Relaxed structures from a DFT study of Cu on W's site at the 1/2⟨111⟩ 71° mixed dislocation in W (Im-3m)

They can include metastable forms and reference structures, such as a clean host or a free molecule. Learned potentials proposed many of the starting structures, and made any amorphous part.

The defect in the dipole's cell (CuW608), relaxed in PBEsol with the first 414 atoms held:
609
Lattice="37.532 0 -0.4553 1.2473 31.2353 0.4388 0 0 8.1959" pbc="T T T"
W 36.922 8.81 -0.157
W 33.022 10.916 -0.154
W 36.726 13.341 -0.213
W 25.342 1.913 -0.13
W 33.29 2.059 -0.055
W 29.279 4.149 -0.1
W 21.42 4.219 -0.142
W 37.208 4.397 -0.07
W 25.363 6.362 -0.116
W 33.159 6.452 -0.11
W 17.566 6.561 -0.118
W 29.231 8.595 -0.12
W 21.526 8.669 -0.101
W 25.385 10.83 -0.106
W 17.797 11.057 -0.054
W 21.614 13.177 -0.065
W 37.399 0.061 0.01
W 13.908 8.953 -0.039
W 6.756 9.249 0.12
W 10.371 11.446 0.058
W 6.653 13.708 0.131
W 2.994 11.273 0.212
W 22.564 31.059 0.244
W 3.523 6.744 0.343
W 3.838 2.419 0.469
W 7.911 0.322 0.568
W 7.907 4.784 0.565
W 15.943 0.062 0.672
W 20.04 2.066 0.737
W 11.978 2.424 0.666
W 35.546 11.012 0.735
W 27.98 1.911 0.811
W 24.043 4.155 0.781
W 31.907 4.207 0.823
W 16.131 4.413 0.751
W 27.957 6.356 0.797
W 20.171 6.474 0.792
W 35.771 6.537 0.798
W 12.288 6.76 0.789
W 24.091 8.611 0.802
W 31.803 8.641 0.783
W 16.423 8.842 0.838
W 27.934 10.818 0.79
W 20.313 10.959 0.836
W 35.968 2.169 0.872
W 12.826 11.303 0.92
W 16.62 13.393 0.892
W 16.709 17.959 0.935
W 9.076 9.259 1.008
W 9.16 13.718 0.997
W 12.926 15.843 0.955
W 9.161 18.182 1.005
W 5.337 20.39 1.029
W 12.977 20.359 0.983
W 16.852 22.491 0.982
W 9.16 22.655 1.008
W 13.052 24.835 1.013
W 5.264 24.85 1.003
W 17.036 26.93 1.043
W 9.16 27.111 1.008
W 5.193 29.272 0.968
W 13.122 29.267 1.047
W 5.451 11.428 1.072
W 1.678 13.475 1.123
W 5.385 15.907 1.051
W 1.912 8.925 1.174
W 2.36 4.516 1.311
W 6.277 6.861 1.318
W 2.561 0.18 1.399
W 6.558 2.53 1.437
W 10.575 0.283 1.526
W 14.682 2.297 1.61
W 10.719 4.663 1.593
W 22.698 1.971 1.667
W 30.627 1.967 1.747
W 26.66 4.128 1.707
W 18.784 4.309 1.671
W 34.549 4.293 1.742
W 22.768 6.404 1.702
W 30.556 6.389 1.712
W 14.949 6.658 1.708
W 26.66 8.584 1.707
W 18.968 8.748 1.732
W 34.368 8.715 1.682
W 30.483 10.849 1.685
W 22.843 10.88 1.731
W 11.452 9.096 1.848
W 15.3 11.17 1.795
W 19.111 13.28 1.779
W 15.421 15.735 1.838
W 7.911 11.514 1.931
W 11.654 13.638 1.864
W 7.902 15.95 1.929
W 11.69 18.141 1.892
W 15.507 20.279 1.878
W 7.886 20.421 1.924
W 4.017 22.598 1.932
W 11.729 22.629 1.912
W 15.649 24.765 1.923
W 7.863 24.883 1.917
W 3.912 27.032 1.891
W 11.777 27.084 1.933
W 7.839 29.327 1.903
W 4.376 9.074 2.019
W 4.16 13.613 1.998
W 4.102 18.114 1.963
W 15.78 29.173 1.978
W 19.877 31.177 2.043
W 0.517 11.131 2.072
W 0.861 6.637 2.158
W 35.952 31.177 2.249
W 5.245 0.282 2.342
W 1.129 2.289 2.257
W 5.096 4.655 2.27
W 9.261 2.533 2.429
W 13.256 0.18 2.469
W 17.369 2.176 2.541
W 9.531 6.867 2.54
W 36.726 13.341 2.519
W 25.342 1.913 2.602
W 29.279 4.149 2.632
W 21.42 4.219 2.59
W 13.451 4.529 2.555
W 25.363 6.362 2.616
W 33.159 6.452 2.622
W 17.566 6.561 2.614
W 29.231 8.595 2.612
W 21.526 8.669 2.631
W 36.922 8.81 2.575
W 25.385 10.83 2.626
W 33.022 10.916 2.578
W 37.399 0.061 2.742
W 33.29 2.059 2.677
W 37.208 4.397 2.662
W 13.908 8.953 2.693
W 17.797 11.057 2.678
W 21.614 13.177 2.667
W 14.137 13.515 2.74
W 17.91 15.619 2.723
W 10.371 11.446 2.79
W 10.42 15.925 2.807
W 14.206 18.062 2.78
W 6.628 18.173 2.849
W 18.023 20.182 2.768
W 10.435 20.409 2.82
W 6.588 22.644 2.835
W 14.294 22.57 2.815
W 18.254 24.677 2.832
W 2.66 24.786 2.824
W 10.456 24.877 2.831
W 6.541 27.09 2.815
W 2.529 29.18 2.769
W 10.478 29.326 2.844
W 6.756 9.249 2.852
W 2.994 11.273 2.944
W 6.653 13.708 2.863
W 2.88 15.809 2.904
W 2.798 20.323 2.869
W 14.401 27.02 2.856
W 18.451 29.062 2.905
W 22.564 31.059 2.976
W 3.523 6.744 3.075
W 3.838 2.419 3.201
W 7.911 0.322 3.3
W 7.907 4.784 3.297
W 15.943 0.062 3.404
W 11.978 2.424 3.398
W 27.98 1.911 3.543
W 20.04 2.066 3.469
W 24.043 4.155 3.513
W 16.131 4.413 3.483
W 27.957 6.356 3.529
W 20.171 6.474 3.524
W 35.771 6.537 3.53
W 12.288 6.76 3.521
W 24.091 8.611 3.534
W 31.803 8.641 3.515
W 27.934 10.818 3.522
W 35.546 11.012 3.467
W 35.968 2.169 3.604
W 31.907 4.207 3.555
W 16.423 8.842 3.57
W 20.313 10.959 3.568
W 16.62 13.393 3.624
W 9.076 9.259 3.741
W 12.826 11.303 3.652
W 9.16 13.718 3.729
W 12.926 15.843 3.687
W 16.709 17.959 3.667
W 9.161 18.182 3.737
W 12.977 20.359 3.715
W 16.852 22.491 3.714
W 9.16 22.655 3.74
W 13.052 24.835 3.745
W 5.264 24.85 3.735
W 9.16 27.111 3.74
W 5.193 29.272 3.7
W 5.451 11.428 3.804
W 5.385 15.907 3.783
W 5.337 20.39 3.761
W 17.036 26.93 3.775
W 13.122 29.267 3.779
W 1.912 8.925 3.906
W 1.678 13.475 3.855
W 2.36 4.516 4.043
W 6.277 6.861 4.05
W 2.561 0.18 4.131
W 6.558 2.53 4.169
W 10.576 0.283 4.258
W 14.682 2.297 4.342
W 10.719 4.663 4.325
W 22.698 1.971 4.399
W 26.66 4.128 4.439
W 18.784 4.309 4.403
W 22.768 6.404 4.434
W 30.556 6.389 4.444
W 14.949 6.658 4.44
W 26.66 8.584 4.439
W 34.368 8.715 4.414
W 30.483 10.849 4.417
W 30.627 1.967 4.479
W 34.549 4.293 4.474
W 18.968 8.748 4.464
W 22.843 10.88 4.463
W 15.3 11.17 4.526
W 19.111 13.28 4.511
W 11.452 9.096 4.58
W 11.655 13.638 4.596
W 15.421 15.735 4.57
W 11.69 18.141 4.624
W 15.507 20.279 4.61
W 11.729 22.629 4.644
W 7.863 24.883 4.649
W 3.912 27.032 4.623
W 7.839 29.327 4.635
W 7.911 11.514 4.663
W 4.16 13.613 4.73
W 7.902 15.95 4.661
W 4.102 18.114 4.695
W 7.886 20.421 4.656
W 4.017 22.598 4.664
W 15.649 24.765 4.655
W 11.777 27.084 4.665
W 15.78 29.173 4.71
W 4.376 9.074 4.751
W 0.517 11.131 4.804
W 19.877 31.177 4.775
W 0.861 6.637 4.89
W 1.129 2.289 4.989
W 5.096 4.655 5.002
W 35.952 31.177 4.981
W 5.245 0.282 5.074
W 13.256 0.18 5.201
W 9.261 2.533 5.161
W 25.342 1.913 5.334
W 17.369 2.176 5.273
W 21.42 4.219 5.322
W 13.451 4.529 5.287
W 25.363 6.362 5.348
W 17.566 6.561 5.346
W 9.53 6.866 5.272
W 29.231 8.595 5.344
W 36.922 8.81 5.307
W 33.022 10.916 5.31
W 36.726 13.341 5.251
W 33.29 2.059 5.409
W 29.279 4.149 5.364
W 37.207 4.397 5.394
W 33.159 6.452 5.354
W 21.526 8.669 5.363
W 13.908 8.953 5.425
W 25.385 10.83 5.358
W 17.797 11.057 5.41
W 21.614 13.177 5.399
W 37.399 0.061 5.474
W 10.371 11.446 5.522
W 14.137 13.515 5.472
W 17.91 15.619 5.455
W 10.42 15.925 5.539
W 14.206 18.062 5.511
W 18.023 20.182 5.5
W 14.294 22.57 5.547
W 6.541 27.09 5.547
W 2.529 29.18 5.501
W 6.756 9.249 5.584
W 6.653 13.708 5.595
W 2.88 15.809 5.636
W 6.628 18.173 5.581
W 2.798 20.323 5.601
W 10.435 20.409 5.552
W 6.588 22.644 5.567
W 18.254 24.677 5.564
W 2.66 24.786 5.556
W 10.456 24.877 5.563
W 14.401 27.02 5.588
W 18.451 29.062 5.637
W 10.478 29.326 5.576
W 2.994 11.273 5.676
W 22.564 31.059 5.708
W 3.523 6.744 5.807
W 3.838 2.419 5.933
W 7.911 0.322 6.032
W 7.907 4.784 6.029
W 15.943 0.062 6.136
W 11.978 2.424 6.13
W 20.04 2.066 6.201
W 24.043 4.155 6.245
W 16.131 4.413 6.215
W 31.803 8.641 6.246
W 35.546 11.012 6.199
W 27.98 1.911 6.275
W 35.968 2.169 6.336
W 31.907 4.207 6.287
W 27.957 6.356 6.261
W 20.171 6.474 6.256
W 35.771 6.537 6.262
W 12.288 6.76 6.253
W 24.091 8.611 6.266
W 16.423 8.842 6.302
W 27.934 10.818 6.254
W 20.313 10.959 6.3
W 12.826 11.303 6.384
W 16.62 13.393 6.356
W 12.926 15.843 6.419
W 16.709 17.959 6.399
W 12.977 20.359 6.447
W 16.852 22.491 6.446
W 5.193 29.272 6.432
W 9.076 9.26 6.472
W 5.451 11.428 6.536
W 9.16 13.718 6.46
W 5.385 15.907 6.515
W 9.161 18.182 6.469
W 5.337 20.39 6.493
W 9.16 22.655 6.472
W 13.052 24.835 6.477
W 5.264 24.85 6.467
W 17.036 26.93 6.507
W 9.16 27.111 6.472
W 13.122 29.267 6.511
W 1.912 8.925 6.638
W 1.678 13.475 6.587
W 2.36 4.516 6.775
W 6.277 6.861 6.782
W 2.561 0.18 6.863
W 6.558 2.53 6.901
W 10.575 0.283 6.99
W 22.698 1.971 7.132
W 14.682 2.297 7.074
W 18.784 4.309 7.135
W 10.719 4.663 7.057
W 34.368 8.715 7.146
W 30.483 10.849 7.149
W 30.627 1.967 7.211
W 26.66 4.128 7.171
W 34.549 4.293 7.206
W 22.768 6.404 7.166
W 30.556 6.389 7.176
W 14.949 6.658 7.172
W 26.66 8.584 7.171
W 18.968 8.748 7.196
W 22.843 10.88 7.195
W 19.111 13.28 7.243
W 11.452 9.096 7.312
W 15.3 11.17 7.259
W 11.654 13.638 7.328
W 15.421 15.735 7.302
W 15.507 20.279 7.342
W 7.911 11.514 7.395
W 7.902 15.95 7.393
W 4.102 18.114 7.427
W 11.69 18.141 7.356
W 7.886 20.421 7.388
W 4.017 22.598 7.396
W 11.729 22.629 7.376
W 15.649 24.765 7.387
W 7.863 24.883 7.381
W 3.912 27.032 7.355
W 11.777 27.084 7.397
W 15.78 29.173 7.442
W 7.839 29.327 7.367
W 4.376 9.074 7.483
W 0.517 11.131 7.536
W 4.16 13.613 7.462
W 19.877 31.177 7.507
W 0.861 6.637 7.622
W 1.129 2.289 7.721
W 5.096 4.655 7.734
W 35.952 31.177 7.713
W 5.245 0.282 7.806
W 13.256 0.18 7.933
W 9.261 2.532 7.893
W 17.369 2.176 8.005
W 13.451 4.529 8.019
W 9.531 6.866 8.004
W 14.137 13.515 8.204
W 17.91 15.619 8.187
W 14.206 18.062 8.244
W 18.023 20.182 8.232
W 2.529 29.18 8.234
W 10.42 15.925 8.271
W 6.628 18.173 8.313
W 2.798 20.323 8.333
W 10.435 20.409 8.284
W 6.588 22.644 8.299
W 14.294 22.57 8.279
W 18.254 24.677 8.296
W 2.66 24.786 8.288
W 10.456 24.877 8.295
W 14.401 27.02 8.32
W 6.541 27.09 8.279
W 10.478 29.326 8.308
W 2.88 15.809 8.368
W 18.451 29.062 8.369
W 29.191 13.068 -0.134
W 26.245 24.383 0.158
W 22.365 26.713 0.157
W 26.555 28.706 0.276
W 30.684 26.547 0.427
W 30.571 30.952 0.368
W 34.68 28.942 0.455
W 35.3 20.108 0.647
W 34.943 24.598 0.558
W 35.433 15.554 0.69
W 31.663 17.623 0.724
W 31.416 22.168 0.716
W 24.13 13.102 0.822
W 31.717 13.125 0.752
W 27.919 15.293 0.788
W 27.924 19.734 0.785
W 20.402 15.507 0.877
W 24.176 17.617 0.85
W 20.529 20.074 0.92
W 24.403 22.159 0.87
W 1.448 22.524 1.033
W 20.872 24.58 1.005
W 1.267 26.944 0.973
W 1.591 18.019 1.08
W 25.088 26.584 1.115
W 21.136 28.943 1.103
W 25.244 30.958 1.186
W 29.456 24.297 1.334
W 29.254 28.7 1.267
W 33.254 31.054 1.313
W 33.435 26.708 1.397
W 37.378 29.067 1.386
W 37.805 20.228 1.526
W 33.892 22.311 1.545
W 37.574 24.701 1.462
W 34.229 13.221 1.636
W 37.921 15.685 1.57
W 34.143 17.761 1.596
W 30.371 19.818 1.629
W 26.658 13.059 1.711
W 30.436 15.332 1.667
W 26.667 17.53 1.721
W 26.807 21.999 1.664
W 22.897 15.402 1.76
W 19.205 17.849 1.822
W 23.012 19.948 1.796
W 19.404 22.397 1.877
W 23.529 24.481 1.922
W 19.688 26.826 1.962
W 23.84 28.818 2.047
W 27.897 26.451 2.129
W 27.908 30.914 2.141
W 31.968 28.807 2.238
W 36.133 26.837 2.329
W 36.421 22.428 2.42
W 32.27 24.484 2.37
W 32.941 15.428 2.544
W 36.626 17.898 2.475
W 32.827 19.96 2.51
W 29.191 13.068 2.598
W 25.402 15.321 2.642
W 29.171 17.532 2.588
W 29.097 21.974 2.592
W 21.692 17.732 2.707
W 25.469 19.81 2.654
W 21.927 22.29 2.757
W 26.287 24.374 2.888
W 22.366 26.711 2.89
W 26.556 28.706 3.009
W 30.572 30.953 3.1
W 30.69 26.556 3.153
W 34.68 28.942 3.186
W 34.944 24.598 3.289
W 35.434 15.554 3.422
W 35.302 20.108 3.378
W 31.717 13.125 3.484
W 27.918 15.292 3.519
W 31.659 17.63 3.452
W 27.923 19.735 3.521
W 31.442 22.147 3.458
W 24.131 13.102 3.555
W 20.402 15.508 3.608
W 24.176 17.613 3.584
W 24.405 22.157 3.597
W 20.53 20.074 3.653
W 20.873 24.581 3.738
W 1.267 26.944 3.704
W 1.591 18.019 3.812
W 1.448 22.524 3.765
W 25.1 26.575 3.845
W 21.136 28.943 3.835
W 25.244 30.958 3.918
W 29.256 28.703 4
W 33.254 31.053 4.046
W 29.491 24.37 4.086
W 33.439 26.709 4.132
W 37.378 29.067 4.118
W 37.573 24.701 4.194
W 37.921 15.685 4.302
W 34.14 17.76 4.329
W 37.804 20.227 4.258
W 33.896 22.309 4.284
W 26.659 13.06 4.443
W 34.229 13.221 4.369
W 30.438 15.332 4.399
W 30.375 19.808 4.382
W 26.786 21.981 4.421
W 22.897 15.402 4.492
W 26.668 17.536 4.455
W 23.012 19.951 4.529
W 19.205 17.849 4.554
W 19.406 22.396 4.61
W 23.535 24.479 4.653
W 19.689 26.826 4.694
W 23.84 28.817 4.777
W 27.902 26.458 4.865
W 27.909 30.915 4.873
W 31.965 28.802 4.971
W 32.272 24.483 5.101
W 36.133 26.837 5.061
W 36.626 17.897 5.207
W 32.829 19.959 5.242
W 36.426 22.428 5.152
W 29.191 13.068 5.33
W 32.941 15.428 5.275
W 29.166 17.534 5.32
W 25.403 15.321 5.373
W 21.692 17.733 5.439
W 25.469 19.814 5.394
W 29.078 22.001 5.391
W 21.937 22.292 5.488
W 26.308 24.375 5.621
W 22.368 26.712 5.62
W 26.555 28.708 5.74
W 30.573 30.953 5.832
W 30.699 26.557 5.9
W 34.68 28.943 5.918
W 34.941 24.598 6.023
W 35.301 20.107 6.111
W 31.718 13.124 6.216
W 35.433 15.553 6.155
W 31.661 17.624 6.188
W 31.43 22.144 6.206
W 24.13 13.102 6.287
W 27.919 15.293 6.251
W 20.402 15.508 6.341
W 24.174 17.614 6.316
W 27.929 19.74 6.267
W 24.422 22.163 6.344
W 20.53 20.075 6.384
W 1.266 26.944 6.437
W 1.591 18.018 6.544
W 1.449 22.525 6.498
W 20.873 24.581 6.469
W 25.096 26.581 6.573
W 21.136 28.943 6.567
W 29.255 28.698 6.732
W 25.244 30.958 6.65
W 29.42 24.325 6.815
W 33.253 31.052 6.778
W 37.575 24.701 6.926
W 33.437 26.707 6.866
W 37.378 29.068 6.85
W 37.921 15.685 7.034
W 37.805 20.227 6.99
W 33.903 22.309 7.013
W 34.229 13.221 7.101
W 30.435 15.333 7.13
W 34.141 17.763 7.061
W 30.376 19.814 7.112
W 26.658 13.06 7.175
W 22.897 15.403 7.224
W 26.665 17.53 7.184
W 26.829 22.025 7.171
W 19.205 17.849 7.286
W 23.014 19.951 7.26
W 19.405 22.397 7.341
W 23.526 24.482 7.381
W 19.688 26.826 7.426
W 23.839 28.818 7.509
W 27.888 26.451 7.599
W 27.909 30.915 7.605
W 31.968 28.807 7.704
W 32.256 24.473 7.836
W 36.132 26.837 7.793
W 36.626 17.898 7.939
W 36.424 22.429 7.885
W 32.94 15.429 8.007
W 32.825 19.964 7.976
W 25.403 15.322 8.107
W 29.17 17.53 8.051
W 25.475 19.819 8.117
Cu 29.095 21.959 8.12
W 21.692 17.733 8.17
W 21.93 22.291 8.219
